Relaxed structures: Pm-3m ScPt3(110) on P61 In2Se3(10-10)

6 cells of ScPt3(110) on 1 of In2Se3(10-10), with [1-11] along [1-210]; the film is strained by +4.7% and −0.8% in the plane and −0.9% along its normal. The learned potential PET-MAD placed the film on the substrate, for up to three pairs of terminations. DFT then relaxed up to 6 Å on each side of the interface, with the rest of the substrate held and the rest of the film rigid, and the same atoms of each slab alone.

The interface (In48Pt90Sc30Se72), relaxed in r2SCAN+rVV10:
240
Lattice="7.2031 0 0 0 19.3163 0 0 0 51.84" pbc="T T F"
Se 1.992 7.139 6.634
Se 1.872 12.246 6.786
Se 4.863 9.611 6.957
In 4.394 7.189 7.508
In 2.194 9.88 7.506
Se 1.607 3.582 8.733
Se 5.685 5.518 8.793
Se 6.052 0.214 8.894
Se 1.3 16.096 8.889
In 0.967 6.34 8.968
Se 5.806 12.927 8.957
In 1.224 13.556 8.95
In 6.468 2.644 9.29
In 5.927 10.398 9.254
Se 0.909 9.1 9.616
Se 2.375 19.102 10.925
Se 2.63 6.308 11.042
In 2.626 3.654 11.149
Se 4.257 10.029 11.131
Se 4.916 15.878 11.133
In 4.848 0.385 11.17
In 2.253 16.042 11.25
In 4.637 13.115 11.314
Se 2.059 13.185 11.421
Se 5.124 3.087 11.499
Se 5.843 6.829 12.768
Se 1.269 9.607 12.952
Se 1.067 2.896 13.057
In 1.193 6.973 13.127
In 5.827 9.669 13.152
In 1.377 0.011 13.292
In 6.01 16.631 13.318
Se 6.136 12.555 13.388
Se 5.934 19.265 13.493
Se 1.36 16.488 13.676
Se 5.115 3.61 14.936
In 4.775 6.45 15.114
Se 2.201 12.826 15.107
In 2.55 3.23 15.184
Se 2.191 6.116 15.335
In 2.314 10.192 15.261
Se 2.874 0.391 15.39
In 4.723 13.412 15.356
Se 4.534 16.046 15.378
Se 4.726 9.335 15.5
Se 6.079 18.993 17.183
In 6.081 3.753 17.327
Se 6.271 6.388 17.305
Se 0.728 10.049 17.293
Se 1.41 15.774 17.348
In 1.287 0.534 17.422
In 1.052 12.889 17.498
Se 1.401 3.168 17.576
In 6.03 16.108 17.568
Se 5.689 13.268 17.746
Se 2.241 6.829 19.006
Se 4.87 9.607 19.19
Se 4.669 2.896 19.295
In 4.794 6.973 19.365
In 2.225 9.669 19.39
In 4.978 0.011 19.53
Se 2.534 12.555 19.626
In 2.409 16.631 19.556
Se 2.333 19.265 19.731
Se 4.962 16.488 19.914
Se 1.514 3.61 21.174
Se 5.802 12.826 21.345
In 6.151 3.23 21.422
In 1.173 6.45 21.352
In 5.916 10.192 21.499
Se 6.476 0.391 21.628
Se 5.793 6.116 21.573
In 1.122 13.412 21.594
Se 0.932 16.046 21.616
Se 1.124 9.335 21.738
Se 2.478 18.993 23.421
Se 2.67 6.388 23.543
Se 4.329 10.049 23.531
In 2.48 3.753 23.565
Se 5.012 15.774 23.586
In 4.889 0.534 23.66
In 4.654 12.889 23.736
Se 5.002 3.168 23.814
In 2.428 16.108 23.806
Se 2.088 13.268 23.985
Se 5.843 6.829 25.244
Se 1.269 9.607 25.428
Se 1.067 2.896 25.533
In 1.193 6.973 25.603
In 5.827 9.669 25.628
In 1.377 0.011 25.768
In 6.01 16.631 25.794
Se 6.136 12.555 25.864
Se 5.934 19.265 25.969
Se 1.36 16.488 26.152
In 2.716 3.462 27.52
In 4.28 12.941 27.601
Se 4.439 15.596 27.631
Se 5.284 3.952 27.706
In 4.842 6.664 27.749
Se 2.862 0.735 27.785
Se 2.179 6.192 27.86
Se 4.781 9.384 27.982
In 2.121 9.746 28.101
Se 1.97 12.357 28.562
Se 5.911 0.164 29.123
Se 1.163 15.727 29.1
In 1.007 1.047 29.62
In 6.114 14.73 29.571
In 6.012 4.358 30.229
Se 5.603 12.242 30.232
Se 1.269 3.549 30.325
Se 6.095 6.906 30.353
Se 2.279 8.988 30.818
Se 4.503 16.155 31.005
Se 2.448 18.725 30.999
In 2.961 12.402 31.219
Se 4.162 3.115 31.579
In 1.179 15.824 31.595
In 5.844 18.974 31.575
Pt 5.845 6.95 32.823
Pt 1.003 8.555 32.845
Pt 3.302 10.15 32.772
Pt 5.758 11.867 32.794
Pt 1.104 3.703 32.866
Pt 3.583 5.223 32.904
Pt 1.01 13.389 32.887
Pt 3.488 14.997 32.913
Pt 3.492 0.407 32.971
Pt 5.96 2.099 32.953
Pt 5.871 16.603 32.979
Pt 1.087 18.195 32.971
Sc 5.776 9.375 34.048
Sc 1.058 6.128 34.095
Pt 3.423 7.676 34.193
Pt 0.986 10.954 34.231
Sc 3.433 12.553 34.24
Pt 1.033 1.294 34.267
Sc 3.437 2.9 34.269
Pt 5.914 4.534 34.272
Pt 5.896 14.176 34.267
Sc 1.079 15.746 34.417
Pt 3.472 17.373 34.359
Sc 5.863 19.009 34.424
Pt 3.451 10.134 35.539
Pt 1.051 3.74 35.59
Pt 3.458 5.331 35.624
Pt 5.853 6.962 35.553
Pt 1.001 8.518 35.558
Pt 5.837 11.727 35.55
Pt 3.452 14.935 35.631
Pt 3.469 0.517 35.655
Pt 5.866 2.129 35.67
Pt 1.046 13.32 35.653
Pt 5.904 16.571 35.666
Pt 1.037 18.193 35.661
Sc 1.06 1.308 37.003
Pt 3.446 2.917 37.013
Sc 5.855 4.55 36.994
Pt 1.042 6.132 36.975
Sc 3.438 7.745 36.957
Pt 5.836 9.338 36.962
Sc 1.052 10.914 36.975
Pt 3.462 12.537 36.992
Sc 5.849 14.143 36.999
Sc 3.457 17.38 37.024
Pt 1.06 15.767 37.063
Pt 5.853 19.001 37.064
Pt 3.45 0.486 38.381
Pt 5.851 2.095 38.381
Pt 1.049 3.705 38.381
Pt 3.45 5.315 38.381
Pt 5.851 6.924 38.381
Pt 1.049 8.534 38.381
Pt 3.45 10.144 38.381
Pt 5.851 11.754 38.381
Pt 1.049 13.363 38.381
Pt 3.45 14.973 38.381
Pt 5.851 16.583 38.381
Pt 1.049 18.192 38.381
Pt 1.049 1.29 39.773
Sc 3.45 2.9 39.773
Pt 5.851 4.51 39.773
Sc 1.049 6.12 39.773
Pt 3.45 7.729 39.773
Sc 5.851 9.339 39.773
Pt 1.049 10.949 39.773
Sc 3.45 12.558 39.773
Pt 5.851 14.168 39.773
Sc 1.049 15.778 39.773
Pt 3.45 17.387 39.773
Sc 5.851 18.997 39.773
Pt 3.453 0.493 41.145
Pt 5.849 2.086 41.144
Pt 1.052 3.712 41.145
Pt 3.448 5.306 41.144
Pt 5.854 6.932 41.145
Pt 1.047 8.525 41.144
Pt 3.453 10.151 41.145
Pt 5.849 11.744 41.144
Pt 1.052 13.37 41.145
Pt 3.448 14.964 41.144
Pt 5.854 16.59 41.145
Pt 1.047 18.183 41.144
Sc 1.044 1.29 42.504
Sc 5.846 4.509 42.504
Sc 3.445 7.728 42.504
Sc 1.044 10.948 42.504
Sc 5.846 14.167 42.504
Sc 3.445 17.386 42.504
Pt 3.45 2.897 42.555
Pt 1.049 6.116 42.555
Pt 5.851 9.336 42.555
Pt 3.45 12.555 42.555
Pt 1.049 15.775 42.555
Pt 5.851 18.994 42.555
Pt 3.467 0.512 44.024
Pt 5.833 2.061 44.027
Pt 1.066 3.731 44.024
Pt 3.432 5.281 44.027
Pt 5.868 6.951 44.024
Pt 1.031 8.5 44.027
Pt 3.467 10.17 44.024
Pt 5.833 11.72 44.027
Pt 1.066 13.389 44.024
Pt 3.432 14.939 44.027
Pt 5.868 16.609 44.024
Pt 1.031 18.158 44.027
Pt 1.05 1.289 45.09
Pt 5.852 4.509 45.09
Pt 3.451 7.728 45.09
Pt 1.05 10.947 45.09
Pt 5.852 14.167 45.09
Pt 3.451 17.386 45.09
Sc 3.447 2.898 45.2
Sc 1.046 6.117 45.2
Sc 5.848 9.336 45.2
Sc 3.447 12.556 45.2
Sc 1.046 15.775 45.2
Sc 5.848 18.994 45.2
